Ni3CdO7 (R-3)

Ni3CdO7 was derived from Ni3ZnO7 (R-3; itself a constructed crystal) by replacing Zn by Cd.

We optimised the atoms and lattice with plane-wave HSE06 in VASP, keeping the symmetry. We then ran the hybrid DD-RSH-CAM (VASP) on the result. For comparison we relaxed it with r2SCAN (VASP) and the machine-learned potential PET-OMAD-S.

Computing times, on virtual CPUs of a shared Intel Xeon server
Method | k-points | One run
HSE06 (VASP) | 2×2×2 | 6.7 min on 16 CPUs
r2SCAN (VASP) | 4×4×4 | 3.4 min on 8 CPUs
DD-RSH-CAM (VASP) | 2×2×2 | 7.3 min on 16 CPUs
PET-OMAD-S | n/a | under 1 s on 1 CPU
One run is the wall time to compute the 22-atom cell from scratch, at fixed geometry with those k-points, plus any analysis of its bands, orbitals and charges, which differs between methods. One run of DD-RSH-CAM (VASP) leaves out the run for its permittivity. Semilocal runs correct the energies, forces and stresses of HSE06 (VASP) for a coarse k-mesh, and a single run's time leaves them out.

The DD-RSH-CAM k-mesh misses a band edge, which was reached by a step of 0.09 eV along the r2SCAN bands. The properties listed below are for a state with no moment on Ni. DD-RSH-CAM is a range-separated dielectric-dependent hybrid on PBE, with full exact exchange at short range and a share 1/ε∞ at long range. Its range is here the published mean, and isn't fitted. By the cell's electronic permittivity in PBEsol, 1/ε∞ is 8.8%. The HSE06 k-mesh is coarse, which can put its gap about 0.1 eV off.

{"space_group": "R-3 (No. 148, hexagonal axes)", "abc_angstrom": [7.364, 7.364, 15.827], "angles": [90, 90, 120], "sites": [["O", "6c", 0, 0, 0.2758], ["O", "18f", 0.0929, 0.4708, 0.0604], ["O", "18f", 0.2706, 0.2129, 0.0639], ["Ni", "18f", 0.2867, 0.4266, 0.0016], ["Cd", "6c", 0, 0, 0.1395]]}

Cd has 4 O at 2.16 to 2.18 Å; Ni has 6 O at 1.81 to 1.89 Å.

Property | Method and value
Band gap (eV) | HSE06 gives 2.56, r2SCAN gives 1.08, DD-RSH-CAM gives 3.09
Formation energy (eV/atom) | HSE06 gives −0.773, r2SCAN gives −0.964
Volume per atom (Å³) | HSE06 gives 11.26, r2SCAN gives 11.28, PET-OMAD-S gives 11.17
Bulk modulus (GPa) | PET-OMAD-S gives 104
Harmonic-mean electron mass (m_e) | r2SCAN gives 1.420
Harmonic-mean hole mass (m_e) | r2SCAN gives 6.99

GAM in the program VASP disagrees on the formation energy, giving −0.365 eV/atom.

At 0 K, PET-OMAD-S finds no imaginary vibration at the zone centre.